Relaxed structures: I41/a SrWO4(101) on I-42d CuInS2(101)

1 cell of SrWO4(101) on 1 of CuInS2(101), with [010] along [010]; the film is strained by +1.7% and −4.8% in the plane and +1.4% along its normal. The learned potential PET-MAD placed the film on the substrate, for up to three pairs of terminations. DFT then relaxed up to 6 Å on each side of the interface, with the rest of the substrate held and the rest of the film rigid, and the same atoms of each slab alone.

The interface (10 Cu, 10 In, 32 O, 20 S, 8 Sr and 8 W atoms), relaxed in r2SCAN+rVV10:
88
Lattice="5.4971 0 0 2.7485 6.1944 0 0 0 57.6" pbc="T T F"
S 1.465 2.058 6.797
Cu 5.491 0.662 7.434
Cu 5.807 3.42 8.085
S 6.739 5.568 8.264
In 2.645 1.441 8.845
S 4.224 3.237 9.629
In 2.75 5.154 10.214
S 1.394 0.859 10.953
Cu 5.51 2.629 11.436
S 6.712 4.486 12.047
Cu 2.748 0.145 12.663
S 4.123 1.927 13.136
In 2.748 3.852 13.895
S 4.282 5.705 14.51
In 5.497 1.364 15.126
S 6.871 3.289 15.885
Cu 5.497 5.071 16.358
S 3.963 0.73 16.974
Cu 2.748 2.584 17.589
S 4.123 4.367 18.062
In 5.497 0.097 18.821
S 1.534 1.95 19.437
In 5.497 3.803 20.052
S 6.871 5.728 20.811
Cu 2.748 1.316 21.284
S 3.963 3.17 21.9
Cu 2.748 5.023 22.516
S 1.374 0.611 22.988
In 5.497 2.536 23.747
S 7.031 4.389 24.363
In 2.748 0.048 24.979
S 4.112 1.982 25.745
Cu 2.667 3.71 26.268
S 3.905 5.609 26.745
Cu 5.503 1.28 27.441
S 1.369 3.023 28.05
In 5.434 5.008 28.57
S 4.268 0.618 29.275
In 2.921 2.536 29.991
S 4.057 4.618 30.536
O 2.395 1.596 31.9
Sr 6.755 5.69 32.127
O 5.98 3.496 32.796
O 3.091 4.175 33.199
W 1.317 2.061 33.327
O 5.455 0.91 33.517
O 5.212 5.98 34.123
W 3.991 4.721 34.604
O 2.019 2.349 34.946
O 4.812 3.356 35.395
Sr 4.01 1.06 35.824
O 2.743 5.28 35.759
Sr 6.766 3.62 37.053
O 5.27 5.646 37.141
O 5.942 1.359 37.575
O 3.21 2.177 37.965
W 4.025 6.163 38.32
O 2.737 4.955 38.618
O 5.271 3.785 39.234
W 3.982 2.578 39.532
O 2.048 0.368 39.887
O 4.812 1.187 40.278
O 2.731 3.105 40.699
Sr 6.749 5.115 40.805
Sr 1.258 1.488 42.034
O 5.275 3.498 42.14
O 3.194 5.417 42.562
O 3.21 0.041 42.952
W 4.025 4.027 43.307
O 2.737 2.819 43.605
O 5.271 1.648 44.221
W 3.982 0.441 44.519
O 4.796 4.426 44.874
O 7.561 5.245 45.264
O 2.731 0.969 45.685
Sr 6.749 2.978 45.792
Sr 4.001 5.524 47.006
O 5.293 1.364 47.135
O 3.155 3.278 47.542
O 5.872 4.082 48.017
W 4.026 1.905 48.277
O 2.751 0.67 48.548
O 2.575 5.614 49.234
W 6.709 4.488 49.565
O 4.761 2.218 49.853
O 1.97 3.081 50.319
Sr 1.289 0.823 50.517
O 5.669 5.214 50.804

The strained slab of I41/a SrWO4(101) alone (32 O, 8 Sr and 8 W atoms), relaxed in r2SCAN+rVV10:
48
Lattice="5.4971 0 0 2.7485 6.1944 0 0 0 32" pbc="T T F"
O 2.334 1.405 6.621
Sr 6.719 5.796 6.902
O 6.042 3.539 7.119
O 3.249 4.399 7.568
W 1.297 2.126 7.867
O 5.431 1 8.193
O 5.261 5.951 8.876
W 3.986 4.712 9.144
O 2.143 2.531 9.408
O 4.856 3.33 9.865
O 2.717 5.257 10.285
Sr 4.006 1.09 10.434
Sr 6.76 3.637 11.607
O 5.26 5.646 11.744
O 5.933 1.376 12.162
O 3.201 2.194 12.553
W 4.016 6.18 12.908
O 2.727 4.972 13.205
O 5.261 3.801 13.822
W 3.972 2.594 14.119
O 2.038 0.385 14.474
O 4.803 1.204 14.865
O 2.721 3.122 15.286
Sr 6.739 5.132 15.392
Sr 1.249 1.505 16.622
O 5.265 3.515 16.727
O 3.184 5.434 17.149
O 3.201 0.057 17.539
W 4.016 4.043 17.894
O 2.727 2.835 18.192
O 5.261 1.665 18.808
W 3.972 0.458 19.106
O 4.787 4.443 19.461
O 7.552 5.261 19.852
O 2.721 0.986 20.273
Sr 6.739 2.995 20.379
Sr 3.991 5.541 21.594
O 5.283 1.381 21.722
O 3.146 3.294 22.13
O 5.862 4.099 22.604
W 4.017 1.922 22.864
O 2.741 0.687 23.135
O 2.566 5.631 23.821
W 6.7 4.504 24.152
O 4.752 2.234 24.44
O 1.96 3.098 24.906
Sr 1.28 0.84 25.104
O 5.659 5.23 25.392

The interface (10 Cu, 10 In, 32 O, 20 S, 8 Sr and 8 W atoms), relaxed in r2SCAN+rVV10:
88
Lattice="5.4971 0 0 2.7485 6.1944 0 0 0 57.6" pbc="T T F"
S 6.85 5.666 6.533
S 4.359 3.288 7.734
In 3.139 1.217 7.818
In 2.766 5.019 8.399
S 1.265 0.827 9.316
Cu 5.394 2.672 9.674
S 6.734 4.461 10.318
Cu 2.767 0.115 10.92
S 4.109 1.922 11.43
In 2.748 3.852 12.177
S 4.282 5.705 12.793
In 5.497 1.364 13.409
S 6.871 3.289 14.168
Cu 5.497 5.071 14.641
S 3.963 0.73 15.256
Cu 2.748 2.584 15.872
S 4.123 4.367 16.345
In 5.497 0.097 17.104
S 1.534 1.95 17.72
In 5.497 3.803 18.335
S 6.871 5.728 19.094
Cu 2.748 1.316 19.567
S 3.963 3.17 20.183
Cu 2.748 5.023 20.799
S 1.374 0.611 21.271
In 5.497 2.536 22.03
S 7.031 4.389 22.646
In 2.748 0.048 23.262
S 4.123 1.972 24.02
Cu 2.748 3.755 24.493
S 3.963 5.609 25.109
Cu 5.503 1.271 25.716
S 1.375 3.053 26.193
In 5.488 4.953 26.958
S 4.238 0.656 27.535
In 2.687 2.495 28.23
Cu 0.327 0.254 29.012
S 4.086 4.442 28.963
S 1.389 1.806 30.162
Cu 5.269 3.282 30.364
O 4.718 3.068 32.281
Sr 3.128 1.15 32.5
O 6.607 5.1 32.853
O 3.905 5.934 33.285
W 5.821 3.7 33.569
O 1.671 2.556 33.861
O 4.635 1.387 34.506
W 0.396 0.136 34.825
O 5.033 4.097 35.13
O 2.288 4.947 35.558
O 1.67 0.665 35.97
Sr 3.124 2.687 36.096
Sr 5.876 5.243 37.29
O 4.625 1.061 37.408
O 6.7 2.98 37.831
O 3.935 3.798 38.222
W 5.869 1.59 38.577
O 1.66 0.382 38.874
O 7.372 5.406 39.491
W 3.164 4.198 39.788
O 5.098 1.989 40.143
O 2.333 2.808 40.534
O 4.414 4.726 40.955
Sr 3.145 0.541 41.061
Sr 5.887 3.109 42.291
O 7.367 5.119 42.396
O 1.203 0.844 42.818
O 3.935 1.661 43.209
W 3.12 5.648 43.563
O 4.409 4.44 43.861
O 1.875 3.269 44.477
W 3.164 2.062 44.775
O 7.846 6.047 45.13
O 2.333 0.671 45.521
O 4.414 2.59 45.942
Sr 5.894 4.599 46.048
Sr 5.893 0.951 47.263
O 1.852 2.985 47.391
O 3.99 4.899 47.798
O 6.771 5.703 48.273
W 3.119 3.526 48.533
O 4.395 2.291 48.804
O 1.821 1.041 49.49
W 5.933 6.109 49.821
O 2.384 3.839 50.109
O 5.175 4.702 50.575
Sr 5.856 2.444 50.773
O 4.225 0.64 51.061
